Relaxed structures: amorphous Fe64P24Ti12

A learned potential made each cell by melting and quenching, and DFT then relaxed it at 0 K.

A cell of the glass, with its volume free (Fe64P24Ti12), relaxed in r2SCAN:
100
Lattice="10.7554 0 0 0 10.7554 0 0 0 10.7554" pbc="T T T"
Fe 0.276 8.585 0.031
P 2.409 7.039 0.081
P 5.873 2.228 0.255
Fe 1.009 3.382 0.449
Fe 0.605 5.906 0.541
Fe 8.402 8.568 0.555
Fe 7.065 5.862 0.976
Fe 5.139 4.194 1.168
Ti 6.93 10.661 1.335
Fe 9.68 4.427 1.371
P 1.742 10.145 1.388
P 3.004 3.46 1.466
Fe 4.014 9.699 1.571
Fe 10.148 10.041 1.688
Fe 10.446 1.782 1.806
Ti 7.744 2.543 1.822
Fe 2.137 1.46 2.038
Fe 2.781 5.711 1.994
Fe 6.267 8.114 1.958
Fe 9.024 6.893 2.14
P 5.049 6.172 2.246
Fe 1.679 8.034 2.214
Ti 4.762 1.482 2.379
P 0.448 6.081 2.687
P 7.969 4.711 2.809
Fe 8.375 9.148 3.023
P 8.915 0.721 3.146
Ti 1.079 3.711 3.165
P 5.341 9.987 3.379
Fe 3.634 3.236 3.538
Fe 6.883 6.497 3.731
Ti 4.093 7.804 3.771
Fe 10.529 7.997 3.782
Fe 3.095 10.305 3.769
Fe 9.513 3.001 3.875
Ti 0.421 10.625 4.013
Fe 6.851 0.94 4.054
Fe 9.57 5.574 4.24
P 2.265 1.613 4.311
Fe 4.86 5.149 4.333
P 5.583 2.831 4.493
Fe 1.739 6.092 4.613
P 1.801 8.588 4.579
Fe 6.61 8.676 4.686
Fe 7.48 3.87 4.808
P 8.68 7.637 4.981
Fe 8.951 9.846 5.215
P 0.289 4.39 5.414
Fe 2.503 3.679 5.539
Fe 8.97 1.453 5.634
Fe 0.51 2.21 5.659
Ti 4.147 1.496 6.029
Fe 7.433 6.051 6.031
Fe 5.181 7.1 5.989
Fe 4.712 9.584 6.034
P 7.01 10.578 6.033
P 3.429 5.561 6.195
Fe 2.211 10.322 6.165
Fe 2.805 7.645 6.286
P 10.708 0.154 6.517
Fe 6.833 2.072 6.485
Ti 0.023 8.33 6.478
Ti 5.572 4.406 6.714
Ti 9.099 4.019 6.771
Ti 7.461 8.364 7.207
Fe 1.201 5.222 7.416
Fe 1.9 1.635 7.53
Fe 8.752 10.607 7.743
Fe 5.909 0.095 7.894
Fe 3.295 3.908 7.885
P 9.823 6.347 7.926
P 2.399 8.796 8.011
P 5.82 6.557 8.097
Fe 10.219 1.872 8.224
Fe 3.455 0.056 8.327
P 7.181 3.383 8.258
Fe 3.486 6.499 8.446
Fe 5.088 2.275 8.467
Fe 7.792 5.563 8.49
Fe 4.864 8.665 8.458
Fe 0.596 10.027 8.525
P 1.462 3.234 8.996
Fe 0.992 7.164 8.971
Fe 9.336 8.447 8.97
Fe 10.315 4.424 9.336
Fe 7.455 1.464 9.511
Fe 5.344 4.655 9.556
Fe 7.206 9.798 9.58
Fe 6.906 7.401 9.868
Fe 9.451 0.032 10.176
Fe 3.534 2.452 10.242
Fe 2.872 4.838 10.231
Fe 2.918 9.108 10.21
Fe 4.823 0.329 10.256
Ti 1.215 0.88 10.273
Fe 9.274 6.409 10.317
Fe 7.788 4.002 10.415
P 9.575 2.442 10.55
Fe 4.635 6.777 10.748
P 5.413 8.955 10.736

A cell of the glass, with its volume free (Fe64P24Ti12), relaxed in r2SCAN:
100
Lattice="10.7644 0 0 0 10.7644 0 0 0 10.7644" pbc="T T T"
Fe 8.747 1.06 0.066
Fe 6.628 7.853 0.156
P 4.342 7.692 0.323
Ti 0.947 1.343 0.473
Fe 10.022 3.373 0.583
Fe 1.868 3.756 0.839
Fe 8.658 5.918 0.947
Ti 2.537 9.349 0.981
Fe 5.108 9.896 1.014
Fe 6.453 1.147 1.073
P 7.92 2.886 1.14
Fe 5.594 5.865 1.277
Ti 10.16 10.029 1.297
Ti 3.781 1.772 1.441
P 4.056 4.208 1.458
Ti 2.653 6.3 1.506
Fe 7.521 9.816 1.487
Fe 0.258 7.442 1.819
Fe 0.165 5.097 2.121
Fe 6.027 3.332 2.238
P 8.931 8.132 2.152
P 0.559 2.92 2.486
Fe 4.529 8.025 2.636
Fe 6.889 7.376 2.783
P 1.384 10.626 2.761
Fe 8.975 3.678 3.032
P 7.147 5.159 3.026
Fe 7.933 1.246 3.055
Fe 3.648 10.665 3.209
Fe 2.424 4.17 3.26
Fe 2.087 8.493 3.276
Fe 10.393 1.14 3.421
P 5.536 1.391 3.35
Fe 9.168 6.272 3.537
Fe 5.902 9.944 3.494
Fe 4.771 5.16 3.628
Fe 0.892 6.202 4.022
Ti 10.595 8.973 3.987
Fe 8.069 9.205 4.011
Fe 2.085 1.753 4.063
P 3.162 6.704 4.056
Fe 4.238 2.774 4.542
Fe 6.759 3.36 4.561
Fe 0.424 3.598 4.719
P 6.179 7.913 4.804
Fe 4.012 8.869 4.934
P 9.015 0.159 5.079
Fe 8.996 2.449 5.2
Fe 6.72 5.704 5.205
Fe 2.099 10.344 5.303
Fe 6.817 1.076 5.394
Fe 2.853 4.949 5.508
Fe 4.384 0.562 5.586
Fe 9.06 4.89 5.573
P 10.186 7.093 5.597
Fe 1.719 7.749 5.672
Fe 0.274 1.091 5.946
P 5.086 4.367 6.091
Fe 7.125 9.577 6.19
Fe 9.735 9.274 6.437
Fe 0.675 5.259 6.528
Ti 4.638 6.881 6.47
Ti 2.317 2.741 6.615
Ti 7.954 7.159 6.629
Fe 7.301 3.282 6.95
P 4.871 9.415 7.079
Fe 10.204 3.145 7.206
P 0.91 10.005 7.266
Ti 8.68 0.874 7.54
P 2.372 6.522 7.487
Fe 2.826 8.756 7.514
Fe 6.047 0.409 7.719
Fe 4.963 2.614 7.679
Fe 3.47 0.504 7.859
Fe 6.294 5.375 7.874
Fe 3.637 4.692 8.001
Ti 0.13 7.646 8.131
Fe 1.22 1.272 8.314
P 10.032 5.303 8.297
P 8.509 8.902 8.335
Fe 6.279 8.14 8.484
Fe 8.312 6.568 9.036
P 6.95 1.914 9.117
Fe 0.74 3.708 9.244
P 10.146 1.924 9.34
Fe 1.647 9.775 9.342
Fe 3.058 2.755 9.446
Ti 8.425 3.811 9.41
Fe 10.053 10.255 9.396
Fe 4.393 9.388 9.481
Fe 2.642 7.279 9.622
Fe 7.134 10.242 9.818
Fe 5.048 1.108 9.904
P 2.409 5.075 9.926
P 6.71 5.535 10.117
P 2.962 0.535 10.162
Fe 5.624 3.509 10.415
Fe 0.147 5.832 10.486
P 0.673 8.18 10.528
Fe 9.097 8.185 10.575

A cell of the glass, with its volume free (Fe64P24Ti12), relaxed in r2SCAN:
100
Lattice="10.7286 0 0 0 10.7286 0 0 0 10.7286" pbc="T T T"
Fe 8.486 2.025 0.031
Fe 1.687 9.405 0.085
Fe 6.989 3.823 0.236
Fe 5.803 9.154 0.215
Fe 0.881 2.289 0.342
Fe 1.767 6.886 0.284
Fe 9.995 8.244 0.321
Ti 8.2 5.99 0.635
P 3.117 2.154 0.723
Fe 3.814 10.452 0.736
Fe 4.628 4.008 0.926
Fe 9.931 3.972 1.125
Ti 7.823 0.04 1.425
Ti 2.094 4.361 1.425
Fe 4.059 6.468 1.383
P 10.08 1.346 1.628
Fe 10.594 6.286 1.635
P 6.28 7.283 1.734
Fe 1.654 0.478 1.851
P 5.49 0.443 1.988
P 0.962 8.195 2.01
Fe 8.439 8.181 2.048
Fe 3.264 8.611 2.076
Fe 6.422 2.497 2.245
Fe 10.295 9.909 2.185
P 8.086 3.889 2.336
Fe 6.226 5.131 2.636
Fe 4.04 2.328 2.818
Fe 5.878 9.187 2.968
P 0.351 4.742 3.14
P 3.924 4.921 3.07
Fe 8.581 1.677 3.249
Fe 0.464 2.555 3.232
Fe 8.964 5.752 3.263
Ti 2.084 6.58 3.52
Fe 3.89 10.675 3.646
Fe 4.959 6.925 3.671
Fe 1.589 9.413 3.808
Fe 8.414 9.952 3.8
P 2.147 1.393 4.011
Fe 7.359 7.463 3.996
Fe 10.172 7.952 4.111
Fe 6.209 0.938 4.155
Fe 2.41 3.899 4.422
Fe 10.699 0.326 4.454
P 3.619 8.485 4.553
Fe 5.14 3.932 4.668
Ti 7.749 3.853 4.88
P 9.764 2.329 5.019
P 6.658 9.508 5.177
Fe 10.393 4.631 5.281
P 8.72 6.319 5.445
Fe 3.835 1.988 5.482
Fe 3.811 6.049 5.661
Fe 2.513 10.48 5.772
Fe 1.917 7.882 5.882
Fe 1.207 2.52 5.963
P 1.616 5.597 6.021
Fe 8.618 8.642 5.997
P 0.189 9.351 5.986
P 6.128 2.296 6.08
Ti 8.104 0.738 6.212
Ti 6.231 6.929 6.185
Fe 5.12 0.082 6.377
Fe 5.832 4.434 6.918
Fe 0.034 0.666 6.993
Ti 10.528 7.061 7.015
Fe 9.567 3.06 7.067
Fe 3.152 3.953 7.073
Fe 3.981 8.42 7.07
Fe 8.537 5.203 7.36
P 2.624 1.351 7.501
Fe 6.737 9.419 7.494
Fe 0.537 4.575 7.774
Fe 4.798 1.93 7.999
Fe 4.494 6.097 8.07
Ti 1.852 9.62 8.069
Fe 9.437 9.626 8.05
Fe 2.165 6.545 8.214
Fe 7.152 2.722 8.328
P 9.151 1.425 8.498
Fe 0.735 2.315 8.601
Ti 8.107 7.387 8.706
P 5.585 7.983 8.692
Fe 4.67 10.257 8.857
P 7.116 5.069 9.033
Fe 7.294 0.355 9.196
Fe 5.108 4.061 9.231
P 0.494 8.053 9.216
Fe 9.19 3.915 9.397
Fe 2.861 3.357 9.462
Fe 10.222 6.088 9.588
Fe 2.558 0.78 9.725
Fe 3.604 8.102 9.946
P 0.712 4.295 10.051
P 3.464 5.546 10.123
Ti 10.409 0.127 10.157
P 8.19 9.279 10.227
Fe 5.752 6.345 10.369
Ti 5.466 1.689 10.492

A cell of the glass, with its volume free (Fe64P24Ti12), relaxed in r2SCAN:
100
Lattice="10.7287 0 0 0 10.7287 0 0 0 10.7287" pbc="T T T"
P 8.639 3.692 0.04
Fe 2.535 7.872 0.241
Fe 8.956 6.048 0.285
Fe 5.689 7.942 0.329
Fe 4.261 9.985 0.341
P 1.867 10.061 0.339
Ti 6.756 10.642 0.483
Fe 8.324 8.396 0.628
Fe 2.792 1.5 0.791
Fe 4.557 5.781 0.852
P 5.01 1.682 0.962
P 9.198 10.453 1.096
Fe 0.441 0.865 1.215
P 0.45 5.953 1.387
P 7.007 6.39 1.417
Fe 8.522 1.979 1.69
Ti 1.483 3.645 1.756
Fe 6.089 4.138 1.774
Ti 0.384 8.575 1.905
Fe 9.645 4.263 2.054
Fe 2.596 5.942 2.242
Fe 4.034 7.991 2.232
Fe 3.943 3.058 2.349
Fe 2.833 10.181 2.349
Fe 9.059 6.976 2.631
Fe 6.657 8.347 2.558
P 5.206 10.173 2.637
Fe 6.25 1.586 2.827
P 10.504 2.317 2.962
Fe 7.767 10.412 2.954
Fe 10.083 0.113 3.233
P 4.52 5.593 3.314
Fe 1.942 1.583 3.475
P 7.448 3.451 3.459
Fe 0.556 5.881 3.747
Fe 2.138 7.888 3.869
Ti 6.915 5.907 3.969
P 1.319 10.055 4.015
Fe 2.876 4.127 4.204
Fe 4.248 1.5 4.293
Fe 5.391 3.717 4.252
Fe 8.756 1.964 4.423
Fe 9.108 4.563 4.423
Fe 4.936 7.654 4.409
Fe 10.256 8.79 4.469
Fe 3.537 9.868 4.636
Fe 7.857 8.333 4.683
Fe 0.583 3.44 4.801
Fe 5.884 9.938 4.791
P 9.431 6.744 4.928
P 8.485 10.492 5.162
Fe 6.51 1.505 5.459
Ti 0.106 0.822 5.606
P 3.124 7.309 5.808
Fe 2.382 2.276 5.851
Fe 0.802 7.131 5.87
Fe 7.232 3.784 5.988
P 6.371 7.742 6.128
P 4.566 3.036 6.18
P 9.495 2.984 6.26
Fe 1.994 5.046 6.263
Fe 10.216 5.151 6.419
Ti 4.919 5.595 6.4
Fe 7.896 6.153 6.368
Fe 1.784 9.381 6.367
Ti 4.432 0.579 6.929
Fe 9.282 8.902 6.875
Fe 6.893 9.958 6.931
Fe 4.504 8.698 6.99
Fe 8.471 1.121 7.096
P 1.914 0.83 7.469
Ti 0.591 3.012 7.906
Fe 3.254 3.756 8.015
P 6.837 5.11 7.998
Fe 2.687 6.861 8.009
Fe 10.616 10.564 8.006
Fe 5.807 3.051 8.148
Fe 0.509 8.112 8.057
P 0.766 5.582 8.239
Fe 8.353 3.283 8.376
Fe 9.119 5.606 8.63
Ti 6.801 7.535 8.599
P 6.852 0.976 8.773
Ti 2.711 9.679 8.808
Fe 5.532 9.792 8.97
Fe 4.766 5.654 9.063
Fe 8.254 9.871 9.058
P 9.161 7.825 9.237
P 4.303 7.865 9.293
Fe 4.607 1.271 9.467
Fe 1.172 1.018 9.652
Ti 9.308 1.366 9.839
P 2.064 3.022 10.015
Fe 0.358 7.02 10.137
Fe 10.589 9.522 10.148
Fe 10.724 4.291 10.213
Ti 2.389 5.393 10.186
Fe 6.74 4.937 10.257
Fe 4.378 3.596 10.467
Fe 6.76 2.514 10.558
